Relaxed structures from a DFT study of Al on La's site in La2O3 (P-3m1)

They can include metastable forms and reference structures, such as a clean host or a free molecule. Learned potentials proposed many of the starting structures, and made any amorphous part.

A periodic cell (AlLa47O72, charge +1, net moment 1 μB), relaxed in r2SCAN:
120
Lattice="0 13.632 0 11.8057 -6.816 0 0 -6.816 -12.2535" pbc="T T T"
Al 5.902 -5.651 -11.473
O 9.847 -7.96 -11.399
O 1.979 -1.144 -11.362
O 5.902 -1.127 -11.369
O 9.826 -1.143 -11.362
O 1.957 5.672 -11.4
O 5.902 -7.437 -11.257
O 0.038 -4.566 -11.344
O 11.766 -4.566 -11.344
O 3.928 2.326 -11.33
O 7.876 2.326 -11.33
O 4.381 -4.733 -11.192
O 7.421 -4.733 -11.189
La 11.8 -9.095 -10.71
La 7.835 -8.968 -10.688
La 2.065 -5.705 -10.674
La 9.739 -5.704 -10.673
La 3.941 -2.292 -10.719
La 7.863 -2.292 -10.719
La 1.957 1.148 -10.705
La 9.848 1.148 -10.705
La 5.902 1.163 -10.705
La 0.005 4.537 -10.71
La 3.969 4.664 -10.688
O 2.078 -3.475 -9.278
O 9.726 -3.475 -9.278
O 5.902 3.58 -9.276
O 9.848 -10.216 -9.177
O 11.795 -6.834 -9.188
O 3.949 -0.028 -9.211
O 7.855 -0.028 -9.211
O 1.957 3.416 -9.177
O 0.009 6.798 -9.188
O 3.628 -6.953 -9.056
O 8.177 -6.954 -9.056
O 5.902 -3.224 -9.092
La 9.87 -7.958 -7.664
La 3.909 -4.616 -7.726
La 7.895 -4.616 -7.726
La 1.996 -1.144 -7.705
La 5.903 -1.063 -7.685
La 9.808 -1.144 -7.705
La 0 2.248 -7.683
La 11.804 2.248 -7.683
La 3.896 2.319 -7.709
La 7.909 2.319 -7.709
La 1.934 5.674 -7.664
La 5.902 5.707 -7.738
O 5.902 -5.673 -7.077
O 3.961 -2.309 -7.063
O 7.844 -2.309 -7.062
O 5.902 1.19 -7.09
O 9.865 -5.662 -6.966
O 0.074 -2.317 -7.024
O 11.73 -2.317 -7.024
O 1.975 1.131 -7.044
O 9.829 1.131 -7.044
O 3.948 4.54 -7.002
O 7.856 4.54 -7.002
O 1.939 7.97 -6.966
O 1.992 -1.14 -5.26
O 5.902 -1.096 -5.27
O 9.813 -1.14 -5.26
O 5.902 5.713 -5.267
O 9.873 -7.956 -5.174
O 3.935 -4.572 -5.246
O 7.869 -4.572 -5.246
O 0.012 2.266 -5.203
O 3.933 2.28 -5.245
O 7.872 2.28 -5.245
O 11.792 2.266 -5.203
O 1.931 5.676 -5.174
La 5.902 -5.679 -4.583
La 9.839 -5.672 -4.555
La 0.037 -2.284 -4.575
La 3.942 -2.298 -4.62
La 7.862 -2.298 -4.619
La 11.767 -2.284 -4.575
La 1.975 1.123 -4.591
La 9.829 1.123 -4.591
La 5.902 1.165 -4.623
La 3.945 4.571 -4.601
La 7.859 4.571 -4.601
La 1.965 7.961 -4.555
O 5.902 -3.357 -3.089
O 9.787 -3.373 -3.059
O 3.941 0.018 -3.078
O 7.864 0.018 -3.078
O 5.902 3.444 -3.093
O 2.018 10.259 -3.059
O 0.078 0.01 -3.005
O 11.725 0.011 -3.005
O 2 3.372 -3.022
O 9.804 3.372 -3.022
O 3.961 6.795 -3.029
O 7.843 6.795 -3.029
La 5.902 -1.113 -1.663
La 3.921 2.302 -1.673
La 7.883 2.302 -1.674
La 1.978 -1.128 -1.556
La 9.826 -1.128 -1.556
La 1.965 5.679 -1.554
La 5.902 5.7 -1.551
La 9.839 5.679 -1.554
La 7.876 -4.509 -1.522
La 0.044 2.254 -1.526
La 11.76 2.254 -1.525
La 3.929 9.123 -1.522
O 5.903 1.177 -1.028
O 9.841 -5.67 -0.897
O 4.013 -2.22 -0.856
O 7.792 -2.22 -0.856
O 0 4.534 -0.903
O 3.925 4.495 -0.86
O 7.879 4.495 -0.86
O 11.804 4.534 -0.903
O 1.963 7.962 -0.897
O 5.902 7.979 -0.878
O 2.065 1.179 -0.834
O 9.738 1.179 -0.833

A periodic cell (AlLa47O72), relaxed in r2SCAN:
120
Lattice="0 13.632 0 11.8057 -6.816 0 0 -6.816 -12.2535" pbc="T T T"
Al 1.968 -5.673 -11.559
O 5.922 -7.963 -11.408
O 1.968 -1.105 -11.416
O 9.82 -1.147 -11.408
O 9.874 -7.975 -11.342
O 0.424 -4.782 -11.327
O 3.511 -4.782 -11.326
O 7.834 -4.57 -11.336
O 5.867 -1.159 -11.342
O 7.907 2.246 -11.336
O -0.001 2.323 -11.343
O 3.937 2.323 -11.343
O 1.968 6.177 -11.327
La 7.879 -9.098 -10.71
La 5.791 -5.708 -10.694
La 9.842 -5.68 -10.701
La 0.083 -2.349 -10.702
La 3.853 -2.349 -10.702
La 7.862 -2.281 -10.71
La 5.899 1.136 -10.701
La 9.951 1.108 -10.694
La 1.968 1.156 -10.708
La 0.034 4.659 -10.702
La 3.902 4.659 -10.702
O 9.988 -10.313 -9.283
O 5.753 -3.497 -9.283
O 1.968 3.595 -9.297
O 7.858 -6.835 -9.184
O 9.837 -3.397 -9.191
O 0.017 0.006 -9.198
O 3.918 0.006 -9.198
O 7.883 -0.019 -9.184
O 5.905 3.419 -9.191
O 4.221 -6.971 -9.088
O 1.968 -3.061 -9.102
O 11.521 -0.155 -9.088
La 9.858 -7.95 -7.705
La 3.924 -4.553 -7.735
La 7.855 -4.574 -7.695
La 11.776 -4.512 -7.704
La 1.968 -1.119 -7.69
La 5.883 -1.134 -7.705
La 9.822 -1.138 -7.682
La 7.886 2.242 -7.695
La 3.966 2.304 -7.704
La 1.968 5.716 -7.748
La 5.919 5.678 -7.682
La 0.011 9.079 -7.735
O 1.968 1.229 -7.055
O 1.968 7.969 -7.079
O 11.781 -9.098 -7.004
O 5.903 -5.652 -6.986
O 9.835 -5.681 -7.043
O 3.961 -2.282 -7.004
O 7.808 -2.32 -7.046
O 5.906 1.135 -7.043
O 9.839 1.164 -6.986
O 0.024 4.537 -7.004
O 3.911 4.537 -7.004
O 7.934 4.496 -7.046
O 9.823 -7.949 -5.252
O 5.918 -1.133 -5.252
O 1.968 5.724 -5.27
O 3.926 -4.555 -5.238
O 7.869 -4.554 -5.221
O 11.788 -4.54 -5.229
O 1.968 -1.109 -5.205
O 9.814 -1.137 -5.201
O 3.953 2.276 -5.229
O 7.873 2.262 -5.221
O 5.928 5.679 -5.201
O 0.01 9.077 -5.238
La 11.79 -9.093 -4.605
La 5.892 -5.674 -4.572
La 9.829 -5.694 -4.589
La 3.952 -2.277 -4.605
La 7.858 -2.289 -4.582
La 5.912 1.122 -4.589
La 9.849 1.142 -4.572
La 1.968 1.17 -4.633
La 7.883 4.527 -4.582
La 0.018 4.569 -4.606
La 3.918 4.569 -4.606
La 1.968 7.966 -4.586
O 11.754 -6.822 -3.088
O 5.881 -3.386 -3.051
O 3.988 -0.006 -3.088
O 9.86 3.431 -3.051
O 1.968 3.459 -3.128
O 1.968 10.245 -3.057
O 9.845 -3.432 -3.036
O 7.825 0.006 -3.011
O 5.896 3.384 -3.036
O 0.016 6.797 -3.036
O 3.919 6.797 -3.036
O 7.917 6.822 -3.011
La 11.78 -4.531 -1.681
La 1.968 -1.148 -1.696
La 3.962 2.285 -1.681
La 5.906 -1.131 -1.565
La 1.968 5.695 -1.568
La 9.835 5.685 -1.565
La 7.893 -4.562 -1.527
La 9.852 -1.147 -1.535
La 7.848 2.254 -1.527
La 5.889 5.669 -1.535
La -0.001 9.114 -1.53
La 3.937 9.114 -1.53
O 1.968 1.145 -1.121
O 9.906 -5.645 -0.86
O 7.883 -2.285 -0.891
O 3.869 -2.227 -0.876
O 9.842 1.136 -0.884
O 5.836 1.171 -0.86
O 0.006 4.478 -0.878
O 3.93 4.477 -0.878
O 7.858 4.531 -0.891
O 1.968 7.978 -0.892
O 5.9 7.952 -0.884
O 0.066 11.405 -0.876
